Relaxed structures from a DFT study of a Ge dangling bond (backed by two Ge and one O) near the interface of GeO2 on Ge(001)

They can include metastable forms and reference structures, such as a clean host or a free molecule. Learned potentials proposed many of the starting structures, and made any amorphous part.

A periodic cell (Ge124H5O63, charge -1), relaxed in r2SCAN:
192
Lattice="11.3532 0 0 0 11.3532 0 0.4811 -0.3806 28.5721" pbc="T T T"
O 5.011 4.828 0.101
H 4.358 9.288 0.055
O 5.798 0.56 0.563
O 3.166 2.823 0.81
O 8.581 8.227 0.776
H 11.147 5.423 1.004
Ge 7.216 1.361 1.301
Ge 2.039 7.434 1.274
Ge 9.765 9.47 1.304
Ge 1.977 1.646 1.441
Ge 4.285 4.024 1.507
Ge 10.188 4.355 1.527
Ge 3.871 9.169 1.482
Ge 7.457 7.111 1.654
Ge 0.2 8.394 2.646
Ge 8.608 11.185 2.643
Ge 2.948 5.63 2.74
Ge 3.059 11.176 2.705
Ge 0.187 2.747 2.754
Ge 5.922 2.783 2.821
Ge 5.739 8.353 2.854
Ge 8.748 5.593 3.021
Ge 10.074 1.259 4.085
Ge 1.527 9.874 4.144
Ge 4.497 1.254 4.157
Ge 1.559 4.196 4.191
Ge 7.193 9.857 4.169
Ge 7.264 4.163 4.31
Ge 4.4 6.903 4.273
Ge 10.223 7.045 4.261
Ge 3.029 2.722 5.533
Ge 8.712 2.686 5.6
Ge 2.964 8.418 5.578
Ge 8.683 8.456 5.568
Ge 0.116 11.251 5.587
Ge 5.818 5.54 5.709
Ge 0.208 5.583 5.681
Ge 5.86 11.253 5.659
Ge 1.573 1.33 6.965
Ge 10.108 4.138 7.026
Ge 7.276 7.023 7.009
Ge 4.404 9.819 7.015
Ge 10.072 9.844 7.047
Ge 7.291 1.307 7.061
Ge 4.402 4.098 7.07
Ge 1.612 7.003 7.077
Ge 2.98 -0.096 8.395
Ge 0.184 2.732 8.435
Ge 8.675 5.58 8.409
Ge 5.842 8.414 8.44
Ge 8.685 -0.1 8.499
Ge 5.855 2.711 8.47
Ge 3.016 5.561 8.488
Ge 0.149 8.41 8.453
Ge 4.393 1.296 9.848
Ge 7.274 4.178 9.845
Ge 1.591 9.838 9.839
Ge 10.131 1.328 9.886
Ge 1.576 4.139 9.895
Ge 4.457 6.985 9.888
Ge 10.077 6.976 9.865
Ge 7.242 9.825 9.894
Ge 0.202 -0.113 11.28
Ge 5.778 -0.118 11.28
Ge 3.014 2.716 11.304
Ge 8.718 2.801 11.257
Ge 5.861 5.55 11.305
Ge 11.494 5.564 11.29
Ge 3.014 8.428 11.262
Ge 8.662 8.39 11.302
Ge 7.202 1.402 12.565
Ge 1.617 1.276 12.739
Ge 4.412 4.159 12.732
Ge 1.584 7.007 12.651
Ge 7.259 6.956 12.748
Ge 10.133 9.814 12.672
Ge 10.111 4.168 12.774
Ge 4.383 9.829 12.762
Ge 8.629 -0.029 13.871
Ge 0.253 2.736 14.132
Ge 5.836 2.722 14.128
Ge 2.934 5.569 14.099
Ge 5.79 8.366 14.14
Ge 11.543 8.364 14.128
Ge 8.732 5.634 14.214
Ge 2.995 -0.117 14.263
Ge 10.075 1.252 15.346
Ge 7.33 9.857 15.3
Ge 7.257 4.16 15.534
Ge 4.508 1.269 15.646
Ge 1.533 4.246 15.615
Ge 4.27 7.005 15.592
Ge 10.306 6.889 15.678
Ge 1.542 9.769 15.688
Ge 9.189 8.899 16.523
Ge 10.878 10.758 16.692
Ge 8.914 2.851 16.759
Ge 3.306 3.069 16.866
Ge 5.64 5.445 16.861
Ge 6.015 11.111 16.875
O 9.994 4.133 17.233
Ge 2.923 8.373 17.237
Ge 11.373 5.279 17.443
O 4.518 4.223 17.514
H 6.877 0.583 17.826
O 8.406 8.839 18.146
O 6.381 6.415 18.173
O 10.848 0.162 18.324
O 8.455 2.102 18.317
Ge 4.675 9.697 18.345
O 2.539 2.461 18.365
O 2.06 7.381 18.525
O 3.947 11.066 19.221
O 10.644 7.47 19.375
O 6.775 3.9 19.549
Ge 9.178 8.419 19.647
O 5.467 8.724 19.62
Ge 6.346 7.218 19.727
O 1.112 9.689 19.661
Ge 8.269 2.99 19.795
Ge 0.948 7.951 19.763
Ge 11.101 10.772 19.87
Ge 2.642 2.957 20.027
O 9.681 3.954 20.138
O 3.868 4.174 20.271
O 7.937 7.501 20.444
O 1.165 3.753 20.492
O 9.717 9.868 20.486
Ge 5.531 4.401 20.694
Ge 3.99 0.214 20.875
O 11.563 0.688 20.946
O 5.666 6.125 20.938
O 2.917 1.57 21.054
O 8.062 1.902 21.149
O 5.626 0.655 21.322
Ge 10.983 3.857 21.296
O 1.265 7.522 21.436
O 3.501 10.229 21.878
Ge 6.584 1.895 22.084
O 10.88 5.377 22.113
O 5.883 3.502 22.159
Ge 11.265 1.053 22.624
O 10.701 2.7 22.568
O 5.691 8.413 22.56
Ge 0.431 6.701 22.748
O 10.083 -0.059 23.213
Ge 4.424 9.497 23.156
O 3.414 2.822 23.604
O 10.459 7.547 23.582
O 1.3 0.952 23.688
O 6.994 1.513 23.723
O 7.712 6.415 23.682
Ge 6.121 7.171 23.747
O 4.676 6.137 23.939
O 1.707 6.245 23.866
H 3.914 3.551 23.99
O 3.227 8.623 24.084
O 5.029 10.813 24.142
Ge 3.188 6.934 24.524
Ge 6.57 0.089 24.627
Ge 2.103 2.223 24.581
Ge 9.249 6.721 24.578
O 7.933 10.342 24.601
Ge 9.537 -0.295 24.863
O 0.989 3.536 24.861
O 10.042 5.244 25.096
O 6.035 8.222 25.161
O 10.48 9.77 25.549
H 9.52 0.971 25.695
O 2.797 1.524 26.026
Ge 11.244 4.308 25.962
O 8.746 7.626 26.006
O 6.431 0.669 26.275
O 3.092 6.704 26.259
Ge 7.104 8.005 26.512
O 1.704 10.188 26.464
O 10.388 3.006 26.78
O 0.462 7.725 26.893
Ge 11.531 9.442 26.877
Ge 2.66 0.148 27.076
O 0.869 5.101 27.188
O 6.405 6.601 27.272
Ge 1.747 6.626 27.41
O 4.205 10.765 27.446
O 6.92 9.45 27.483
Ge 5.946 10.93 27.538
O 8.125 4.348 27.646
Ge 9.366 3.223 28.205
Ge 6.958 5.409 28.437
O 10.811 9.915 28.404
O 1.786 0.637 28.508
O 8.611 1.648 28.502

A periodic cell (Ge124H5O63, charge +1), relaxed in r2SCAN:
192
Lattice="11.3532 0 0 0 11.3532 0 0.4811 -0.3806 28.5721" pbc="T T T"
O 4.992 4.866 0.117
H 4.354 9.308 0.061
O 5.789 0.564 0.58
O 3.162 2.839 0.827
O 8.585 8.244 0.787
H 11.144 5.434 0.996
Ge 7.206 1.366 1.314
Ge 2.038 7.442 1.28
Ge 9.769 9.487 1.311
Ge 1.979 1.661 1.458
Ge 4.28 4.044 1.515
Ge 10.184 4.371 1.527
Ge 3.867 9.184 1.486
Ge 7.455 7.128 1.651
Ge 0.204 8.411 2.652
Ge 3.064 11.193 2.716
Ge 8.608 11.201 2.653
Ge 0.186 2.77 2.76
Ge 5.921 2.802 2.826
Ge 2.948 5.65 2.752
Ge 5.742 8.372 2.855
Ge 8.749 5.616 3.021
Ge 10.075 1.282 4.089
Ge 1.529 9.894 4.15
Ge 4.499 1.275 4.162
Ge 1.556 4.219 4.199
Ge 7.192 9.877 4.174
Ge 7.267 4.186 4.31
Ge 4.403 6.926 4.277
Ge 10.224 7.067 4.263
Ge 3.029 2.746 5.533
Ge 8.715 2.712 5.601
Ge 2.969 8.442 5.581
Ge 8.686 8.478 5.568
Ge 0.121 11.276 5.589
Ge 5.863 -0.076 5.664
Ge 0.206 5.609 5.688
Ge 5.823 5.565 5.708
Ge 1.579 1.355 6.967
Ge 10.108 4.164 7.033
Ge 7.279 7.049 7.008
Ge 4.406 9.845 7.019
Ge 10.074 9.87 7.044
Ge 7.294 1.335 7.061
Ge 4.405 4.124 7.065
Ge 1.614 7.032 7.079
Ge 2.986 -0.065 8.4
Ge 0.193 2.76 8.434
Ge 8.678 5.611 8.412
Ge 5.851 8.444 8.438
Ge 8.687 -0.073 8.493
Ge 5.856 2.739 8.466
Ge 3.018 5.586 8.479
Ge 0.153 8.443 8.452
Ge 7.27 4.209 9.84
Ge 1.592 9.875 9.842
Ge 4.405 1.322 9.852
Ge 10.134 1.355 9.874
Ge 1.589 4.165 9.892
Ge 4.456 7.017 9.873
Ge 10.081 7.013 9.861
Ge 7.243 9.862 9.893
Ge 8.709 2.816 11.24
Ge 0.196 -0.074 11.282
Ge 5.788 -0.086 11.294
Ge 3.029 2.744 11.305
Ge 5.854 5.581 11.291
Ge 11.503 5.597 11.272
Ge 8.674 8.437 11.295
Ge 3.031 8.471 11.252
Ge 7.224 1.426 12.585
Ge 1.595 7.041 12.621
Ge 1.638 1.296 12.736
Ge 4.441 4.172 12.736
Ge 10.113 4.19 12.731
Ge 7.233 7.024 12.71
Ge 10.12 9.872 12.686
Ge 4.389 9.863 12.771
Ge 8.632 0.018 13.936
Ge 11.558 2.724 14.105
Ge 8.655 5.609 14.126
Ge 2.994 5.653 14.06
Ge 0.255 8.457 14.087
Ge 5.877 2.746 14.156
Ge 5.799 8.413 14.153
Ge 2.988 -0.103 14.283
Ge 10.091 1.291 15.436
Ge 7.278 9.933 15.357
Ge 1.723 4.129 15.493
Ge 10.09 7.122 15.467
Ge 4.536 1.269 15.639
Ge 7.276 4.211 15.589
Ge 4.301 7.037 15.595
Ge 1.558 9.776 15.746
Ge 11.298 5.356 16.624
Ge 9.138 9.049 16.605
Ge 8.975 2.95 16.818
Ge 10.925 10.802 16.79
Ge 3.398 3.018 16.932
Ge 5.642 5.488 16.891
Ge 5.93 11.106 16.971
O 10.176 4.212 17.294
Ge 2.887 8.278 17.254
O 4.516 4.262 17.53
H 6.79 0.576 17.932
O 6.326 6.486 18.189
O 8.412 8.769 18.201
O 8.499 2.219 18.348
O 1.935 7.084 18.318
O 2.601 2.401 18.377
Ge 4.574 9.666 18.441
O 10.874 0.093 18.459
O 10.598 7.178 19.226
O 3.819 11.034 19.278
O 1.109 9.389 19.386
O 6.718 3.948 19.556
Ge 0.898 7.669 19.642
Ge 9.214 8.214 19.648
O 5.468 8.752 19.682
Ge 6.307 7.222 19.782
Ge 8.215 3.06 19.851
Ge 11.226 10.529 19.904
Ge 2.615 2.973 20.03
O 9.601 4.051 20.205
O 1.072 3.744 20.272
O 3.807 4.221 20.254
O 7.927 7.391 20.461
O 9.877 9.58 20.525
Ge 5.467 4.416 20.72
Ge 3.921 0.229 20.929
O 5.583 6.141 20.962
O 0.557 0.233 21.066
O 2.897 1.632 21.101
O 7.992 1.91 21.133
O 5.575 0.676 21.285
Ge 10.98 3.792 21.252
O 1.206 7.341 21.329
O 3.465 10.24 21.929
Ge 6.527 1.893 22.093
O 5.822 3.5 22.163
O 10.739 2.452 22.315
O 10.965 5.18 22.269
Ge 11.4 0.872 22.609
O 5.68 8.424 22.571
Ge 0.437 6.614 22.755
O 10.151 -0.16 23.198
Ge 4.423 9.509 23.192
O 10.454 7.488 23.528
O 1.377 0.912 23.731
O 6.972 1.527 23.719
O 3.393 2.875 23.653
O 7.707 6.425 23.675
Ge 6.123 7.189 23.765
O 1.737 6.249 23.864
O 4.687 6.148 23.958
H 3.925 3.558 24.08
O 3.228 8.633 24.113
O 5.039 10.842 24.14
Ge 3.204 6.943 24.549
Ge 6.584 0.1 24.642
Ge 2.096 2.234 24.624
Ge 9.242 6.716 24.579
O 7.947 10.36 24.584
Ge 9.567 -0.313 24.846
O 0.885 3.478 24.817
O 10.015 5.247 25.134
O 6.041 8.253 25.168
H 9.574 0.981 25.635
O 10.473 9.746 25.571
Ge 11.226 4.297 25.969
O 8.748 7.641 25.994
O 2.778 1.573 26.089
O 6.452 0.678 26.288
O 3.103 6.709 26.279
Ge 7.112 8.024 26.517
O 1.699 10.211 26.465
O 10.377 3.004 26.806
O 0.47 7.726 26.918
Ge 11.54 9.445 26.891
Ge 2.66 0.16 27.095
O 0.897 5.082 27.163
O 6.41 6.615 27.266
Ge 1.748 6.616 27.415
O 4.21 10.776 27.439
O 6.927 9.462 27.498
Ge 5.95 10.941 27.548
O 8.105 4.344 27.665
Ge 9.35 3.224 28.219
Ge 6.949 5.426 28.437
O 10.826 9.926 28.421
O 1.792 0.618 28.544
O 8.608 1.647 28.523

A periodic cell (Ge124H5O63, net moment 1 μB), relaxed in r2SCAN:
192
Lattice="11.3532 0 0 0 11.3532 0 0.4811 -0.3806 28.5721" pbc="T T T"
O 4.999 4.847 0.116
H 4.354 9.295 0.067
O 5.788 0.569 0.585
O 3.159 2.835 0.828
O 8.577 8.238 0.792
H 11.142 5.432 1.013
Ge 7.208 1.369 1.318
Ge 2.032 7.442 1.288
Ge 9.761 9.482 1.315
Ge 1.972 1.657 1.456
Ge 4.278 4.037 1.519
Ge 10.182 4.366 1.536
Ge 3.864 9.178 1.492
Ge 7.45 7.122 1.663
Ge 0.196 8.406 2.658
Ge 3.057 11.187 2.718
Ge 8.604 11.197 2.657
Ge 0.182 2.761 2.766
Ge 5.917 2.797 2.833
Ge 2.944 5.643 2.755
Ge 5.736 8.365 2.865
Ge 8.743 5.606 3.03
Ge 10.07 1.273 4.096
Ge 4.493 1.267 4.167
Ge 1.553 4.21 4.204
Ge 1.523 9.888 4.155
Ge 7.188 9.87 4.18
Ge 7.261 4.178 4.32
Ge 4.397 6.918 4.284
Ge 10.218 7.059 4.271
Ge 3.024 2.737 5.541
Ge 8.71 2.702 5.609
Ge 2.962 8.433 5.588
Ge 8.68 8.47 5.577
Ge 0.115 11.266 5.597
Ge 0.202 5.598 5.692
Ge 5.816 5.556 5.718
Ge 5.857 11.268 5.669
Ge 1.572 1.345 6.975
Ge 10.104 4.153 7.039
Ge 7.274 7.039 7.018
Ge 4.401 9.835 7.025
Ge 7.288 1.323 7.069
Ge 4.399 4.114 7.075
Ge 1.607 7.019 7.084
Ge 10.069 9.86 7.053
Ge 2.979 -0.078 8.407
Ge 0.185 2.748 8.445
Ge 8.673 5.598 8.42
Ge 5.843 8.432 8.448
Ge 8.681 -0.085 8.503
Ge 5.851 2.727 8.476
Ge 3.01 5.576 8.49
Ge 0.147 8.428 8.46
Ge 1.588 9.855 9.846
Ge 4.396 1.312 9.859
Ge 10.13 1.34 9.887
Ge 1.581 4.153 9.904
Ge 7.267 4.194 9.851
Ge 4.45 7.002 9.884
Ge 10.076 6.996 9.872
Ge 7.24 9.846 9.902
Ge 0.197 -0.098 11.288
Ge 5.779 -0.1 11.294
Ge 3.019 2.731 11.316
Ge 8.71 2.807 11.255
Ge 5.847 5.567 11.301
Ge 11.496 5.581 11.29
Ge 8.665 8.415 11.307
Ge 3.022 8.452 11.263
Ge 7.21 1.413 12.582
Ge 1.59 7.024 12.641
Ge 1.625 1.281 12.743
Ge 4.426 4.166 12.747
Ge 7.232 6.992 12.727
Ge 10.126 9.841 12.691
Ge 10.107 4.178 12.757
Ge 4.382 9.848 12.775
Ge 8.627 -0.007 13.912
Ge 11.574 2.72 14.119
Ge 2.965 5.618 14.091
Ge 11.584 8.411 14.117
Ge 5.862 2.735 14.153
Ge 8.675 5.62 14.157
Ge 5.789 8.391 14.153
Ge 2.989 -0.111 14.284
Ge 7.306 9.888 15.336
Ge 10.076 1.27 15.4
Ge 1.635 4.162 15.54
Ge 10.18 6.991 15.544
Ge 4.527 1.268 15.65
Ge 7.274 4.186 15.573
Ge 4.287 7.024 15.608
Ge 1.553 9.772 15.738
Ge 9.164 8.955 16.565
Ge 10.889 10.771 16.742
Ge 8.968 2.918 16.803
Ge 3.353 3.039 16.905
Ge 5.642 5.464 16.884
Ge 5.99 11.118 16.929
Ge 11.378 5.369 17.007
O 10.128 4.148 17.312
Ge 2.928 8.34 17.271
O 4.51 4.248 17.53
H 6.859 0.599 17.869
O 6.362 6.447 18.184
O 8.427 8.78 18.184
O 8.472 2.178 18.339
O 10.816 0.123 18.39
O 2.577 2.421 18.376
Ge 4.652 9.694 18.405
O 2.054 7.257 18.482
O 10.655 7.315 19.323
O 3.902 11.057 19.26
O 1.109 9.566 19.526
O 6.719 3.912 19.557
Ge 0.948 7.836 19.733
Ge 9.214 8.296 19.661
O 5.493 8.742 19.659
Ge 8.227 3.035 19.832
Ge 6.337 7.214 19.759
Ge 11.139 10.662 19.893
Ge 2.613 2.961 20.033
O 9.605 4.033 20.201
O 1.083 3.732 20.349
O 3.813 4.201 20.284
O 7.946 7.422 20.459
O 9.796 9.711 20.525
Ge 5.48 4.409 20.715
Ge 3.956 0.227 20.914
O 11.691 0.507 20.996
O 5.616 6.134 20.95
O 2.896 1.598 21.083
O 8.021 1.911 21.149
O 5.598 0.67 21.324
Ge 10.967 3.846 21.279
O 1.25 7.486 21.422
O 3.479 10.239 21.912
Ge 6.553 1.903 22.103
O 5.844 3.507 22.172
O 10.933 5.317 22.175
O 10.718 2.619 22.48
Ge 11.306 0.988 22.626
O 5.685 8.424 22.58
Ge 0.442 6.684 22.772
O 10.09 -0.084 23.216
Ge 4.42 9.509 23.184
O 3.393 2.841 23.629
O 10.46 7.535 23.579
O 1.315 0.934 23.72
O 6.981 1.528 23.735
O 7.711 6.433 23.696
Ge 6.123 7.19 23.774
O 1.722 6.255 23.889
H 3.91 3.549 24.031
O 4.683 6.151 23.968
O 3.227 8.635 24.112
O 5.029 10.835 24.15
Ge 6.571 0.102 24.648
Ge 2.091 2.227 24.609
Ge 9.248 6.73 24.596
Ge 3.198 6.947 24.556
O 7.933 10.358 24.614
Ge 9.544 -0.294 24.871
O 0.941 3.517 24.852
O 10.031 5.253 25.121
O 6.038 8.249 25.181
O 10.483 9.769 25.56
H 9.541 0.98 25.69
Ge 11.234 4.309 25.977
O 8.748 7.643 26.019
O 2.786 1.541 26.059
O 6.432 0.681 26.294
O 3.098 6.719 26.289
Ge 7.108 8.023 26.531
O 1.704 10.19 26.483
O 10.379 3.011 26.801
O 0.456 7.726 26.917
Ge 11.53 9.445 26.892
Ge 2.656 0.154 27.095
O 0.883 5.096 27.189
O 6.406 6.614 27.28
Ge 1.742 6.628 27.426
O 6.923 9.463 27.508
O 4.203 10.773 27.46
Ge 5.943 10.941 27.557
O 8.114 4.353 27.663
Ge 9.355 3.229 28.22
Ge 6.949 5.421 28.446
O 10.806 9.924 28.417
O 1.782 0.635 28.532
O 8.605 1.653 28.522

A periodic cell (Ge124H5O63, charge +1), relaxed in HSE06:
192
Lattice="11.3532 0 0 0 11.3532 0 0.4811 -0.3806 28.5721" pbc="T T T"
H 4.329 9.327 0.075
O 4.994 4.881 0.152
O 5.808 0.546 0.575
O 8.588 8.257 0.82
O 3.16 2.846 0.863
H 11.159 5.442 1.018
Ge 7.202 1.357 1.326
Ge 2.034 7.436 1.292
Ge 9.773 9.492 1.336
Ge 1.976 1.666 1.469
Ge 4.279 4.048 1.534
Ge 10.189 4.379 1.536
Ge 3.857 9.185 1.505
Ge 7.457 7.134 1.657
Ge 0.201 8.406 2.667
Ge 3.053 11.194 2.731
Ge 8.606 11.202 2.671
Ge 0.181 2.77 2.769
Ge 5.915 2.794 2.834
Ge 2.944 5.652 2.767
Ge 5.739 8.371 2.864
Ge 8.745 5.615 3.028
Ge 10.073 1.283 4.099
Ge 4.492 1.273 4.172
Ge 1.551 4.218 4.207
Ge 1.522 9.891 4.16
Ge 7.186 9.875 4.184
Ge 7.263 4.182 4.314
Ge 4.399 6.928 4.286
Ge 10.219 7.064 4.273
Ge 3.025 2.746 5.538
Ge 8.713 2.711 5.605
Ge 2.965 8.443 5.586
Ge 8.681 8.477 5.573
Ge 0.114 11.274 5.596
Ge 0.202 5.607 5.694
Ge 5.819 5.561 5.711
Ge 5.858 11.276 5.67
Ge 1.575 1.354 6.969
Ge 10.104 4.163 7.035
Ge 7.275 7.046 7.008
Ge 4.401 9.843 7.023
Ge 10.067 9.869 7.048
Ge 7.29 1.334 7.063
Ge 4.4 4.122 7.068
Ge 1.61 7.032 7.081
Ge 2.981 -0.065 8.4
Ge 0.189 2.758 8.434
Ge 8.674 5.611 8.411
Ge 5.847 8.441 8.437
Ge 8.681 -0.075 8.495
Ge 5.851 2.737 8.466
Ge 3.013 5.585 8.479
Ge 0.148 8.442 8.452
Ge 7.266 4.208 9.836
Ge 1.587 9.873 9.839
Ge 4.4 1.321 9.851
Ge 10.13 1.354 9.872
Ge 1.585 4.162 9.89
Ge 4.451 7.016 9.87
Ge 10.076 7.012 9.86
Ge 7.238 9.859 9.892
Ge 8.705 2.815 11.235
Ge 3.028 8.471 11.246
Ge 0.191 -0.076 11.276
Ge 5.783 -0.089 11.289
Ge 3.025 2.744 11.302
Ge 5.848 5.58 11.284
Ge 11.5 5.595 11.267
Ge 8.67 8.435 11.292
Ge 7.218 1.424 12.573
Ge 1.593 7.039 12.612
Ge 1.633 1.293 12.727
Ge 4.439 4.172 12.73
Ge 10.11 4.189 12.724
Ge 7.224 7.022 12.7
Ge 10.117 9.87 12.679
Ge 4.382 9.862 12.766
Ge 8.629 0.019 13.924
Ge 5.871 2.742 14.143
Ge 11.555 2.723 14.095
Ge 8.646 5.608 14.111
Ge 2.994 5.656 14.052
Ge 5.792 8.41 14.144
Ge 0.255 8.457 14.074
Ge 2.982 -0.104 14.274
Ge 7.272 9.934 15.338
Ge 10.084 1.293 15.422
Ge 10.078 7.129 15.444
Ge 1.73 4.122 15.478
Ge 4.53 1.268 15.627
Ge 7.269 4.205 15.57
Ge 4.297 7.041 15.593
Ge 1.553 9.776 15.733
Ge 11.274 5.336 16.566
Ge 9.136 9.058 16.586
Ge 8.964 2.948 16.807
Ge 10.924 10.806 16.773
Ge 3.396 3.014 16.928
Ge 5.642 5.483 16.874
Ge 5.93 11.109 16.956
Ge 2.884 8.292 17.247
O 10.171 4.205 17.267
O 4.517 4.258 17.499
H 6.797 0.584 17.906
O 6.356 6.45 18.171
O 8.421 8.774 18.178
O 8.491 2.224 18.334
O 1.933 7.12 18.315
O 10.883 0.087 18.439
O 2.599 2.407 18.369
Ge 4.581 9.667 18.426
O 10.602 7.214 19.21
O 3.853 11.022 19.29
O 1.107 9.409 19.407
O 6.732 3.935 19.565
Ge 0.897 7.692 19.636
Ge 9.213 8.231 19.629
O 5.475 8.721 19.63
Ge 6.319 7.203 19.75
Ge 8.224 3.049 19.846
Ge 11.22 10.547 19.896
Ge 2.623 2.954 20.027
O 9.619 4.018 20.199
O 3.826 4.186 20.24
O 1.083 3.71 20.295
O 7.931 7.396 20.428
O 9.864 9.604 20.494
Ge 5.476 4.406 20.71
Ge 3.947 0.218 20.935
O 5.588 6.13 20.922
O 0.526 0.259 21.059
O 2.917 1.612 21.084
O 7.996 1.908 21.13
O 5.587 0.684 21.299
Ge 10.987 3.779 21.257
O 1.183 7.342 21.316
O 3.497 10.237 21.94
Ge 6.54 1.899 22.096
O 5.836 3.5 22.151
O 10.74 2.454 22.332
O 10.983 5.175 22.253
Ge 11.409 0.88 22.616
O 5.675 8.402 22.577
Ge 0.432 6.614 22.743
O 10.199 -0.175 23.232
Ge 4.44 9.499 23.204
O 10.442 7.462 23.523
O 1.396 0.948 23.717
O 6.967 1.539 23.724
O 3.396 2.912 23.675
O 7.698 6.405 23.674
O 1.739 6.272 23.841
Ge 6.118 7.166 23.762
O 4.678 6.141 23.963
H 3.931 3.588 24.102
O 3.252 8.627 24.131
O 5.072 10.825 24.14
Ge 3.2 6.938 24.55
Ge 6.596 0.114 24.647
Ge 2.107 2.252 24.631
Ge 9.232 6.695 24.569
O 7.962 10.389 24.583
Ge 9.581 -0.31 24.863
O 0.897 3.482 24.855
O 10.015 5.24 25.136
O 6.047 8.226 25.159
H 9.592 0.995 25.634
O 10.448 9.756 25.635
Ge 11.216 4.296 25.983
O 8.731 7.623 25.974
O 2.788 1.577 26.085
O 6.453 0.669 26.294
O 3.081 6.687 26.272
Ge 7.106 8.011 26.51
O 1.682 10.253 26.471
O 10.367 3.013 26.82
Ge 11.549 9.465 26.924
O 0.5 7.757 26.96
Ge 2.666 0.177 27.1
O 0.864 5.104 27.175
O 6.421 6.608 27.272
Ge 1.748 6.613 27.426
O 4.211 10.789 27.441
O 6.902 9.448 27.477
Ge 5.949 10.934 27.548
O 8.096 4.329 27.703
Ge 9.35 3.222 28.237
Ge 6.947 5.427 28.447
O 1.809 0.639 28.546
O 10.859 9.929 28.463
O 8.626 1.65 28.566
